Relaxed structures from a DFT study of these cases:
- (2,4-dimethylpentadienyl)(ethylcyclopentadienyl)ruthenium adsorbed on a full inhibitor layer of trimethoxy(propyl)silane (bound by Si(nPr)(OMe)3 → SiC6H15O3* + ½ H2; 1.9 per nm²) on bare Ru(0001)
- the reaction Ru(EtCp)(dmpd) → C14H19Ru* + H* (by C-H scission; Ru(EtCp)(dmpd) = (2,4-dimethylpentadienyl)(ethylcyclopentadienyl)ruthenium) at a full inhibitor layer of trimethoxy(propyl)silane (bound by Si(nPr)(OMe)3 → SiC6H15O3* + ½ H2; 1.9 per nm²) on bare Ru(0001)
- the reaction [C6H15O3Si]* + Ru(EtCp)(dmpd) → dmpd* + [C6H15O3Si]Ru(EtCp)* (Ru(EtCp)(dmpd) = (2,4-dimethylpentadienyl)(ethylcyclopentadienyl)ruthenium) at a full inhibitor layer of trimethoxy(propyl)silane (bound by Si(nPr)(OMe)3 → SiC6H15O3* + ½ H2; 1.9 per nm²) on bare Ru(0001)
- (2,4-dimethylpentadienyl)(ethylcyclopentadienyl)ruthenium adsorbed on a full inhibitor layer of trimethoxy(propyl)silane (bound by Si(nPr)(OMe)3 → SiC6H15O3* + ½ H2; 1.9 per nm²), less one molecule per cell, on bare Ru(0001)
- the reaction Ru(EtCp)(dmpd) → C14H19Ru* + H* (by C-H scission; Ru(EtCp)(dmpd) = (2,4-dimethylpentadienyl)(ethylcyclopentadienyl)ruthenium) at a full inhibitor layer of trimethoxy(propyl)silane (bound by Si(nPr)(OMe)3 → SiC6H15O3* + ½ H2; 1.9 per nm²), less one molecule per cell, on bare Ru(0001)

They can include metastable forms and reference structures, such as a clean host or a free molecule. Learned potentials proposed many of the starting structures, and made any amorphous part.

A slab (C32H65O9Ru101Si3), relaxed in r2SCAN+rVV10 with the first 50 atoms held:
210
Lattice="13.485 0 0 -6.7425 11.6784 0 0 0 32.5" pbc="T T F"
Ru 0 1.557 6
Ru 2.697 1.557 6
Ru 5.394 1.557 6
Ru 8.091 1.557 6
Ru 10.788 1.557 6
Ru -1.349 3.893 6
Ru 1.348 3.893 6
Ru 4.045 3.893 6
Ru 6.742 3.893 6
Ru 9.439 3.893 6
Ru -2.697 6.229 6
Ru 0 6.229 6
Ru 2.697 6.229 6
Ru 5.394 6.229 6
Ru 8.091 6.229 6
Ru -4.046 8.564 6
Ru -1.349 8.564 6
Ru 1.348 8.564 6
Ru 4.045 8.564 6
Ru 6.742 8.564 6
Ru -5.394 10.9 6
Ru -2.697 10.9 6
Ru 0 10.9 6
Ru 2.697 10.9 6
Ru 5.394 10.9 6
Ru 1.348 0.779 8.126
Ru 4.045 0.779 8.126
Ru 6.742 0.779 8.126
Ru 9.439 0.779 8.126
Ru 12.136 0.779 8.126
Ru 0 3.114 8.126
Ru 2.697 3.114 8.126
Ru 5.394 3.114 8.126
Ru 8.091 3.114 8.126
Ru 10.788 3.114 8.126
Ru -1.349 5.45 8.126
Ru 1.348 5.45 8.126
Ru 4.045 5.45 8.126
Ru 6.742 5.45 8.126
Ru 9.439 5.45 8.126
Ru -2.697 7.786 8.126
Ru 0 7.786 8.126
Ru 2.697 7.786 8.126
Ru 5.394 7.786 8.126
Ru 8.091 7.786 8.126
Ru -4.046 10.121 8.126
Ru -1.349 10.121 8.126
Ru 1.348 10.121 8.126
Ru 4.045 10.121 8.126
Ru 6.742 10.121 8.126
Ru -0.004 1.553 10.248
Ru 5.401 1.553 10.244
Ru 4.043 3.897 10.248
Ru -2.695 6.225 10.242
Ru 5.387 6.229 10.237
Ru -1.347 8.57 10.243
Ru -2.692 10.898 10.249
Ru 0.003 10.902 10.248
Ru 5.391 10.905 10.249
Ru 2.692 1.556 10.251
Ru 8.09 1.554 10.251
Ru 10.789 1.555 10.254
Ru -1.346 3.895 10.251
Ru 1.344 3.899 10.263
Ru 6.742 3.891 10.257
Ru 9.44 3.896 10.255
Ru 0 6.226 10.254
Ru 2.696 6.23 10.257
Ru 8.091 6.24 10.254
Ru -4.056 8.566 10.267
Ru 1.346 8.562 10.26
Ru 4.041 8.565 10.252
Ru 6.748 8.562 10.252
Ru -5.393 10.896 10.265
Ru 2.69 10.902 10.267
Ru 1.339 0.785 12.304
Ru 4.034 0.782 12.3
Ru 6.715 0.802 12.347
Ru 9.467 0.805 12.349
Ru 12.14 0.774 12.268
Ru -0.018 3.093 12.333
Ru 2.718 3.111 12.303
Ru 5.378 3.133 12.301
Ru 8.118 3.145 12.278
Ru 10.773 3.118 12.279
Ru 6.736 5.43 12.296
Ru 9.426 5.421 12.283
Ru 1.379 5.464 12.346
Ru 4.05 5.453 12.285
Ru -2.682 7.795 12.281
Ru -0.005 7.803 12.28
Ru 2.724 7.789 12.287
Ru 5.344 7.782 12.279
Ru -4.021 10.114 12.343
Ru -1.35 10.114 12.27
Ru 1.341 10.097 12.344
Ru 4.051 10.112 12.275
Ru 6.707 10.132 12.338
Ru -1.379 5.475 12.353
Ru 8.072 7.746 12.36
H 2.719 1.568 13.386
H 5.542 2.894 14.399
H 6.7 5.7 14.396
C 6.536 0.954 14.507
C -1.521 5.651 14.515
C 7.949 7.481 14.536
H -2.446 7.621 14.475
O 9.438 0.797 14.634
O -0.124 3.142 14.598
O 1.328 5.462 14.648
H 5.796 7.208 14.58
H -0.699 7.655 14.649
O -4.11 9.966 14.603
O 6.722 10.113 14.605
O 1.307 10.191 14.619
H 5.651 0.361 14.76
H -2.441 5.121 14.805
H 8.854 6.933 14.843
H 2.689 8.667 14.772
H 4.882 10.984 14.818
H 0.211 1.139 14.89
H 7.24 2.987 14.851
C 6.708 6.689 14.929
C 6.335 2.38 15.009
H 3.236 6.122 14.978
C -1.595 7.102 14.982
H 3.471 0.109 15.076
Si 8.01 0.1 15.13
H 11.203 1.72 15.118
H 9.793 2.795 15.075
Si -0.085 4.73 15.127
Si 8.004 9.192 15.138
H 1.585 2.18 15.314
H 3.005 4.386 15.268
C 5.5 10.252 15.346
H -2.224 10.361 15.295
C 10.145 1.801 15.376
C 0.499 2.086 15.356
C 2.555 5.375 15.395
C 1.917 9.141 15.389
H 4.962 9.3 15.376
C -3.238 10.75 15.419
H 1.155 8.399 15.635
H 2.364 9.547 16.298
H 9.99 1.639 16.444
H 0.173 2.122 16.396
H 2.353 5.571 16.449
C 6.527 6.351 16.409
H 5.724 10.594 16.354
C 5.868 2.499 16.459
C -1.773 7.314 16.486
H -3.545 10.696 16.465
H 4.974 1.893 16.632
H 5.621 5.758 16.557
H 5.618 3.531 16.711
H -1.933 8.37 16.72
O 8.218 0.056 16.764
O 0.109 4.635 16.76
H 7.374 5.772 16.786
O 7.926 9.448 16.765
H -2.634 6.749 16.855
H -1.808 3.83 17.048
H -0.891 6.973 17.032
H 6.435 7.259 17.01
H 6.645 2.163 17.149
H -0.515 11.404 17.314
H 8.793 7.677 17.443
H 12.028 0.942 17.507
H 2.737 1.262 17.512
C -0.915 4.134 17.611
C 0.507 11.208 17.658
H 2.177 3.012 17.794
C -4.888 8.702 17.766
H 0.637 10.127 17.772
H -3.936 9.174 18.026
C 2.317 2.007 18.176
H -0.541 3.273 18.17
H -1.212 4.912 18.319
H 6.276 10.293 18.404
C 11.904 0.547 18.504
H 7.385 0.003 18.631
H 7.973 8.676 18.662
C 5.684 10.991 18.981
H -4.606 11.231 19.157
C 1.933 1.659 19.464
H 10.719 2.137 19.54
C 11.224 1.183 19.58
H 1.096 3.613 19.813
C 1.923 0.278 19.942
H 4.376 8.26 19.941
Ru -0.103 0.871 20.201
C 1.245 2.643 20.282
C 5.326 10.832 20.359
C 11.325 0.335 20.719
H 2.461 0.054 20.857
H 6.497 9.165 20.947
C 4.415 8.58 20.984
H 3.442 9.005 21.237
C 5.528 9.609 21.192
H -0.603 4.224 21.269
C 0.595 2.439 21.522
H 4.572 7.696 21.604
H 10.902 0.528 21.695
C -0.269 3.549 22.058
C 0.64 1.17 22.187
H 5.58 9.894 22.247
H 1.582 0.671 22.374
H -1.146 3.14 22.562
H 0.286 4.135 22.798
H -0.068 1.062 23.006

A slab (C26H50O6Ru101Si2), relaxed in r2SCAN+rVV10 with the first 50 atoms held:
185
Lattice="13.485 0 0 -6.7425 11.6784 0 0 0 27.5" pbc="T T F"
Ru 0 1.557 6
Ru 2.697 1.557 6
Ru 5.394 1.557 6
Ru 8.091 1.557 6
Ru 10.788 1.557 6
Ru -1.349 3.893 6
Ru 1.348 3.893 6
Ru 4.045 3.893 6
Ru 6.742 3.893 6
Ru 9.439 3.893 6
Ru -2.697 6.229 6
Ru 0 6.229 6
Ru 2.697 6.229 6
Ru 5.394 6.229 6
Ru 8.091 6.229 6
Ru -4.046 8.564 6
Ru -1.349 8.564 6
Ru 1.348 8.564 6
Ru 4.045 8.564 6
Ru 6.742 8.564 6
Ru -5.394 10.9 6
Ru -2.697 10.9 6
Ru 0 10.9 6
Ru 2.697 10.9 6
Ru 5.394 10.9 6
Ru 1.348 0.779 8.126
Ru 4.045 0.779 8.126
Ru 6.742 0.779 8.126
Ru 9.439 0.779 8.126
Ru 12.136 0.779 8.126
Ru 0 3.114 8.126
Ru 2.697 3.114 8.126
Ru 5.394 3.114 8.126
Ru 8.091 3.114 8.126
Ru 10.788 3.114 8.126
Ru -1.349 5.45 8.126
Ru 1.348 5.45 8.126
Ru 4.045 5.45 8.126
Ru 6.742 5.45 8.126
Ru 9.439 5.45 8.126
Ru -2.697 7.786 8.126
Ru 0 7.786 8.126
Ru 2.697 7.786 8.126
Ru 5.394 7.786 8.126
Ru 8.091 7.786 8.126
Ru -4.046 10.121 8.126
Ru -1.349 10.121 8.126
Ru 1.348 10.121 8.126
Ru 4.045 10.121 8.126
Ru 6.742 10.121 8.126
Ru -0.005 1.552 10.246
Ru 5.404 1.554 10.244
Ru 9.438 3.896 10.248
Ru -2.69 6.221 10.245
Ru -1.35 8.567 10.243
Ru 4.042 8.562 10.248
Ru 6.742 8.565 10.246
Ru -2.697 10.897 10.246
Ru 0.007 10.909 10.25
Ru 5.394 10.909 10.244
Ru 2.692 1.56 10.252
Ru 8.09 1.555 10.259
Ru 10.787 1.558 10.257
Ru -1.347 3.895 10.254
Ru 1.347 3.895 10.263
Ru 4.046 3.895 10.255
Ru 6.744 3.894 10.254
Ru -0.004 6.221 10.26
Ru 2.699 6.23 10.256
Ru 5.394 6.232 10.268
Ru 8.09 6.234 10.264
Ru -4.053 8.562 10.257
Ru 1.349 8.56 10.257
Ru -5.395 10.898 10.256
Ru 2.691 10.901 10.278
Ru 1.37 0.781 12.287
Ru 4.008 0.784 12.284
Ru 12.136 0.796 12.273
Ru -0.002 3.08 12.342
Ru 2.723 3.093 12.281
Ru 5.373 3.128 12.308
Ru 10.765 3.116 12.281
Ru 8.105 3.152 12.296
Ru 4.063 5.447 12.298
Ru 6.75 5.429 12.31
Ru 9.42 5.443 12.299
Ru 1.39 5.46 12.349
Ru -2.722 7.808 12.297
Ru -0.001 7.794 12.275
Ru 2.709 7.777 12.28
Ru 5.387 7.76 12.329
Ru 8.109 7.766 12.3
Ru -4.004 10.139 12.289
Ru -1.375 10.11 12.276
Ru 1.346 10.084 12.333
Ru 4.052 10.132 12.285
Ru 6.75 10.126 12.344
Ru 6.706 0.801 12.355
Ru 9.459 0.799 12.351
Ru -1.374 5.467 12.363
C 6.385 0.731 14.513
H 5.301 2.633 14.53
C -1.449 5.667 14.532
H -2.341 7.643 14.492
H -0.581 7.66 14.545
C 5.632 9.645 14.534
H 4.805 10.358 14.509
O 9.357 0.679 14.626
O -0.038 3.131 14.632
O 1.224 10.071 14.578
H -1.136 11.636 14.621
O 1.391 5.449 14.673
C 7.035 10.008 14.683
H -6.049 11.01 14.701
H 1.474 1.729 14.828
H -2.378 5.168 14.841
H 6.88 5.718 14.757
H 1.78 8.113 14.794
H 7.711 3.219 14.935
H 3.396 5.79 14.894
C 5.509 8.257 14.938
C -1.465 7.132 14.96
H 4.583 7.704 14.998
H 11.28 1.142 15.144
Si -0.032 4.722 15.138
C 7.74 8.832 15.145
Si 1.182 11.66 15.104
C 5.93 2.015 15.213
H 10.142 2.504 15.195
H 2.904 4.13 15.258
H 9.207 6.341 15.253
C 6.808 7.757 15.295
H -4.677 8.781 15.302
C 1.879 9.054 15.345
C 10.267 1.441 15.425
C 0.588 2.073 15.376
C 2.619 5.181 15.367
H -0.121 1.248 15.473
H 2.938 9.288 15.476
C 7.097 6.338 15.65
C 7.046 2.893 15.749
H 5.242 1.76 16.033
C 8.531 6.098 16.079
H 6.64 3.793 16.213
H 8.693 5.052 16.343
H 1.398 8.966 16.323
H 0.883 2.431 16.365
H 2.505 5.441 16.422
H 6.386 6.011 16.416
H 10.087 1.244 16.483
H 7.652 2.373 16.498
C -1.522 7.438 16.458
H -1.615 8.516 16.62
Ru 6.291 9.406 16.697
O 1.4 11.571 16.74
O 0.142 4.631 16.781
H 8.795 6.72 16.936
H -2.383 6.953 16.923
H -0.622 7.089 16.969
H -0.404 10.608 17.186
H -1.875 4.589 17.317
H 3.626 10.316 17.33
H -1 3.057 17.528
H -5.233 11.283 17.513
C -0.913 4.148 17.598
H 3.277 7.958 17.563
C 0.326 11.298 17.625
C 4.607 10.27 17.795
H 6.548 0.543 17.895
H -3.985 9.278 17.91
C -6.161 10.868 17.903
H 4.496 6.896 18.287
C 4.974 9.009 18.348
H 4.885 11.196 18.281
H 6.654 11.619 18.3
C 3.997 7.864 18.376
C 7.455 9.577 18.498
H 0.734 10.845 18.53
H -0.695 4.413 18.633
C -4.662 8.988 18.716
H 8.802 7.9 18.778
C 6.318 8.749 18.759
H 6.534 7.736 19.089
H 3.432 7.87 19.314
H -4.24 9.372 19.65

A slab (C26H50O6Ru101Si2), relaxed in r2SCAN+rVV10 with the first 50 atoms held:
185
Lattice="13.485 0 0 -6.7425 11.6784 0 0 0 27.5" pbc="T T F"
Ru 0 1.557 6
Ru 2.697 1.557 6
Ru 5.394 1.557 6
Ru 8.091 1.557 6
Ru 10.788 1.557 6
Ru -1.349 3.893 6
Ru 1.348 3.893 6
Ru 4.045 3.893 6
Ru 6.742 3.893 6
Ru 9.439 3.893 6
Ru -2.697 6.229 6
Ru 0 6.229 6
Ru 2.697 6.229 6
Ru 5.394 6.229 6
Ru 8.091 6.229 6
Ru -4.046 8.564 6
Ru -1.349 8.564 6
Ru 1.348 8.564 6
Ru 4.045 8.564 6
Ru 6.742 8.564 6
Ru -5.394 10.9 6
Ru -2.697 10.9 6
Ru 0 10.9 6
Ru 2.697 10.9 6
Ru 5.394 10.9 6
Ru 1.348 0.779 8.126
Ru 4.045 0.779 8.126
Ru 6.742 0.779 8.126
Ru 9.439 0.779 8.126
Ru 12.136 0.779 8.126
Ru 0 3.114 8.126
Ru 2.697 3.114 8.126
Ru 5.394 3.114 8.126
Ru 8.091 3.114 8.126
Ru 10.788 3.114 8.126
Ru -1.349 5.45 8.126
Ru 1.348 5.45 8.126
Ru 4.045 5.45 8.126
Ru 6.742 5.45 8.126
Ru 9.439 5.45 8.126
Ru -2.697 7.786 8.126
Ru 0 7.786 8.126
Ru 2.697 7.786 8.126
Ru 5.394 7.786 8.126
Ru 8.091 7.786 8.126
Ru -4.046 10.121 8.126
Ru -1.349 10.121 8.126
Ru 1.348 10.121 8.126
Ru 4.045 10.121 8.126
Ru 6.742 10.121 8.126
Ru 5.405 1.56 10.243
Ru 8.092 1.558 10.236
Ru 4.041 3.892 10.242
Ru 6.744 3.891 10.248
Ru 9.438 3.894 10.246
Ru -2.693 6.225 10.248
Ru 4.048 8.56 10.241
Ru 6.746 8.559 10.245
Ru -0.006 1.549 10.253
Ru 2.685 1.561 10.254
Ru 10.785 1.552 10.262
Ru -1.349 3.892 10.252
Ru 1.344 3.895 10.265
Ru -0.003 6.225 10.261
Ru 2.698 6.226 10.256
Ru 5.393 6.232 10.255
Ru 8.091 6.234 10.264
Ru -4.048 8.566 10.263
Ru -1.348 8.571 10.258
Ru 1.344 8.559 10.253
Ru -5.396 10.898 10.263
Ru -2.705 10.893 10.253
Ru 0.006 10.913 10.253
Ru 2.694 10.902 10.268
Ru 5.396 10.901 10.259
Ru 1.347 0.772 12.292
Ru 4.002 0.809 12.296
Ru 6.686 0.777 12.348
Ru 12.119 0.766 12.289
Ru -0.01 3.079 12.337
Ru 2.722 3.107 12.28
Ru 5.387 3.143 12.292
Ru 8.082 3.139 12.291
Ru 10.76 3.107 12.281
Ru 4.068 5.445 12.295
Ru 6.744 5.428 12.308
Ru 9.413 5.438 12.296
Ru -2.716 7.795 12.304
Ru 0.01 7.789 12.28
Ru 2.727 7.771 12.279
Ru 5.381 7.771 12.303
Ru 8.102 7.764 12.31
Ru -4.035 10.133 12.294
Ru -1.343 10.147 12.323
Ru 1.388 10.062 12.333
Ru 4.058 10.119 12.275
Ru 6.737 10.123 12.334
Ru 9.437 0.798 12.355
Ru -1.378 5.463 12.351
Ru 1.382 5.464 12.35
C 6.038 0.044 14.278
H -1.02 10.622 14.279
H 4.052 0.996 14.44
H -2.39 7.611 14.413
C -1.502 5.627 14.514
O -0.066 3.124 14.599
O 1.389 9.982 14.598
O 9.043 0.779 14.658
O 1.345 5.451 14.669
H -0.648 7.618 14.685
H 5.751 2.819 14.801
H -2.425 5.097 14.793
H 6.59 5.514 14.765
H 5.712 10.574 14.784
H 1.363 1.65 14.857
H 3.334 5.864 14.931
H 2.497 8.294 14.895
H -5.056 10.43 14.903
C -1.571 7.08 14.968
C 7.741 9.603 15.03
C 6.301 9.685 14.963
Si 0.966 11.539 15.026
C 4.966 0.811 15.059
Si -0.07 4.707 15.129
H 10.662 1.898 15.201
H 9.119 2.775 15.22
H 2.897 4.174 15.231
H 3.388 9.822 15.151
H -0.296 1.215 15.339
C 0.45 2.013 15.347
H 4.767 8.071 15.303
C 8.098 8.249 15.318
C 5.805 8.362 15.259
C 2.433 9.309 15.302
C 2.575 5.211 15.373
H -4.379 7.884 15.438
C 9.604 1.825 15.464
C 6.905 7.48 15.471
C 5.419 2.153 15.612
H 8.876 5.447 15.638
C 6.798 6.017 15.733
H 4.585 0.183 15.878
H 4.608 2.655 16.145
H 6.261 2.035 16.302
C 8.043 5.401 16.347
H 0.674 2.322 16.369
H 2.435 5.43 16.433
H 5.915 5.824 16.351
H 2.193 9.278 16.369
H 9.481 1.584 16.52
C -1.842 7.321 16.453
H 7.874 4.35 16.589
H -2.002 8.385 16.645
O 0.988 11.62 16.671
O 0.092 4.607 16.77
H -2.739 6.785 16.778
H -0.486 10.152 16.905
Ru 6.872 9.175 16.997
H -1.004 6.981 17.066
H -1.951 4.385 17.159
H 8.336 5.928 17.26
C 0.028 10.942 17.465
H -5.326 11.648 17.493
C -0.972 4.159 17.596
H -3.417 10.257 17.691
H -0.907 3.078 17.759
H -0.721 11.647 17.837
H 4.22 9.111 17.982
C -5.979 10.959 18.026
C 5.195 9.464 18.313
H 0.535 10.486 18.318
H 4.722 6.83 18.368
H 6.69 11.453 18.537
H -0.899 4.662 18.561
H -3.459 8.708 18.55
C -3.812 9.74 18.569
C -5.315 9.827 18.591
H 5.159 10.456 18.742
C 6.047 8.446 18.849
H 6.312 6.295 18.939
C 5.533 7.049 19.065
C 7.439 8.688 19.05
H 8.034 7.832 19.359
H -3.392 10.231 19.453
H 5.125 6.951 20.077

A slab (C26H50O6Ru101Si2), relaxed in r2SCAN+rVV10 with the first 50 atoms held:
185
Lattice="13.485 0 0 -6.7425 11.6784 0 0 0 27.5" pbc="T T F"
Ru 0 1.557 6
Ru 2.697 1.557 6
Ru 5.394 1.557 6
Ru 8.091 1.557 6
Ru 10.788 1.557 6
Ru -1.349 3.893 6
Ru 1.348 3.893 6
Ru 4.045 3.893 6
Ru 6.742 3.893 6
Ru 9.439 3.893 6
Ru -2.697 6.229 6
Ru 0 6.229 6
Ru 2.697 6.229 6
Ru 5.394 6.229 6
Ru 8.091 6.229 6
Ru -4.046 8.564 6
Ru -1.349 8.564 6
Ru 1.348 8.564 6
Ru 4.045 8.564 6
Ru 6.742 8.564 6
Ru -5.394 10.9 6
Ru -2.697 10.9 6
Ru 0 10.9 6
Ru 2.697 10.9 6
Ru 5.394 10.9 6
Ru 1.348 0.779 8.126
Ru 4.045 0.779 8.126
Ru 6.742 0.779 8.126
Ru 9.439 0.779 8.126
Ru 12.136 0.779 8.126
Ru 0 3.114 8.126
Ru 2.697 3.114 8.126
Ru 5.394 3.114 8.126
Ru 8.091 3.114 8.126
Ru 10.788 3.114 8.126
Ru -1.349 5.45 8.126
Ru 1.348 5.45 8.126
Ru 4.045 5.45 8.126
Ru 6.742 5.45 8.126
Ru 9.439 5.45 8.126
Ru -2.697 7.786 8.126
Ru 0 7.786 8.126
Ru 2.697 7.786 8.126
Ru 5.394 7.786 8.126
Ru 8.091 7.786 8.126
Ru -4.046 10.121 8.126
Ru -1.349 10.121 8.126
Ru 1.348 10.121 8.126
Ru 4.045 10.121 8.126
Ru 6.742 10.121 8.126
Ru 5.399 1.555 10.242
Ru 6.742 3.895 10.246
Ru 9.443 3.894 10.244
Ru -2.689 6.225 10.243
Ru 5.39 6.229 10.249
Ru -1.346 8.57 10.242
Ru 4.044 8.574 10.249
Ru 6.749 8.557 10.232
Ru -2.689 10.902 10.245
Ru -0.004 1.552 10.256
Ru 2.691 1.557 10.251
Ru 8.089 1.556 10.254
Ru 10.791 1.557 10.272
Ru -1.35 3.899 10.253
Ru 1.345 3.899 10.26
Ru 4.039 3.898 10.251
Ru -0.003 6.229 10.258
Ru 2.698 6.23 10.253
Ru 8.091 6.23 10.253
Ru -4.052 8.567 10.258
Ru 1.346 8.566 10.258
Ru -5.406 10.89 10.256
Ru 0.005 10.909 10.253
Ru 2.694 10.906 10.275
Ru 5.402 10.891 10.254
Ru 1.366 0.776 12.279
Ru 4.022 0.798 12.272
Ru 6.702 0.82 12.349
Ru 9.446 0.819 12.35
Ru 12.135 0.766 12.294
Ru 0 3.097 12.328
Ru 2.722 3.1 12.277
Ru 5.364 3.133 12.303
Ru 10.769 3.128 12.283
Ru 8.102 3.16 12.279
Ru 6.744 5.437 12.301
Ru 1.38 5.473 12.34
Ru 4.075 5.466 12.291
Ru 9.406 5.46 12.291
Ru 8.136 7.733 12.313
Ru -2.713 7.799 12.292
Ru -0.008 7.81 12.281
Ru 2.725 7.793 12.279
Ru 5.348 7.762 12.317
Ru -4.016 10.131 12.315
Ru -1.36 10.1 12.277
Ru 1.345 10.105 12.35
Ru 4.046 10.092 12.288
Ru -1.379 5.476 12.362
Ru 6.727 10.147 12.459
H 6.8 8.531 13.282
H -4.002 10.767 14.275
H 5.192 2.744 14.386
C 6.361 0.882 14.503
C -1.53 5.583 14.534
C 6.652 10.654 14.48
O 9.339 0.902 14.626
O 0.063 3.146 14.577
O 1.325 5.534 14.609
H -2.543 7.493 14.621
O 1.266 10.268 14.593
H 5.606 0.093 14.65
H -0.797 7.62 14.739
H 4.524 11.323 14.744
H 1.015 1.342 14.777
H 2.103 2.751 14.831
H 7.58 3.456 14.843
H -2.427 5.008 14.809
H 5.939 7.069 14.802
H 3.063 6.555 14.926
H -4.334 9.138 14.922
H 1.478 8.28 15.005
Si 7.919 0.173 15.112
H 11.091 1.876 15.063
C 5.844 2.189 15.114
C 1.127 2.36 15.149
H 9.644 2.91 15.068
Si -0.04 4.732 15.11
C -1.651 7.01 15.079
H 2.968 9.24 15.241
C -4.362 10.2 15.182
C 5.512 11.203 15.173
C 10.039 1.929 15.347
H 3.164 4.826 15.289
H 8.246 6.972 15.255
C 2.529 5.713 15.37
C 1.882 9.225 15.372
C -5.759 10.646 15.446
C 6.879 3.168 15.639
C 5.677 7.4 15.808
H 5.127 1.957 15.917
H 6.404 4.093 15.978
H -2.361 10.181 15.977
H 4.695 7.079 16.119
H 1.054 2.366 16.237
C 8.12 6.941 16.343
C -3.358 10.513 16.277
H 9.923 1.76 16.419
H 2.278 5.909 16.413
H 1.638 9.361 16.427
Ru 6.054 9.47 16.434
H 7.451 2.745 16.472
H -3.309 11.589 16.47
C 5.9 11.609 16.498
H 8.245 5.893 16.64
C -1.771 7.13 16.6
O 8.116 0.138 16.75
O 0.198 4.619 16.738
C 6.757 7.433 16.736
C -6.213 11.257 16.662
H 8.915 7.525 16.81
H -1.999 8.156 16.896
H -2.57 6.489 16.976
H -0.842 6.832 17.09
H 12.011 0.42 17.228
H -3.622 10.012 17.213
H 3.787 8.108 17.294
H -0.722 2.869 17.39
H -1.759 4.313 17.393
H -0.18 10.57 17.382
H 6.258 0.633 17.549
H -5.611 11.449 17.54
C -0.74 3.951 17.567
C 4.321 8.99 17.624
C 0.285 11.535 17.616
H 3.66 9.809 17.902
C 6.611 8.069 18.004
C 5.512 8.888 18.412
H -0.475 4.142 18.607
H 7.512 8.145 18.609
H 0.664 11.499 18.638
H 5.148 10.696 19.505
C 5.701 9.763 19.622
H 6.752 10 19.799
H 5.311 9.264 20.514
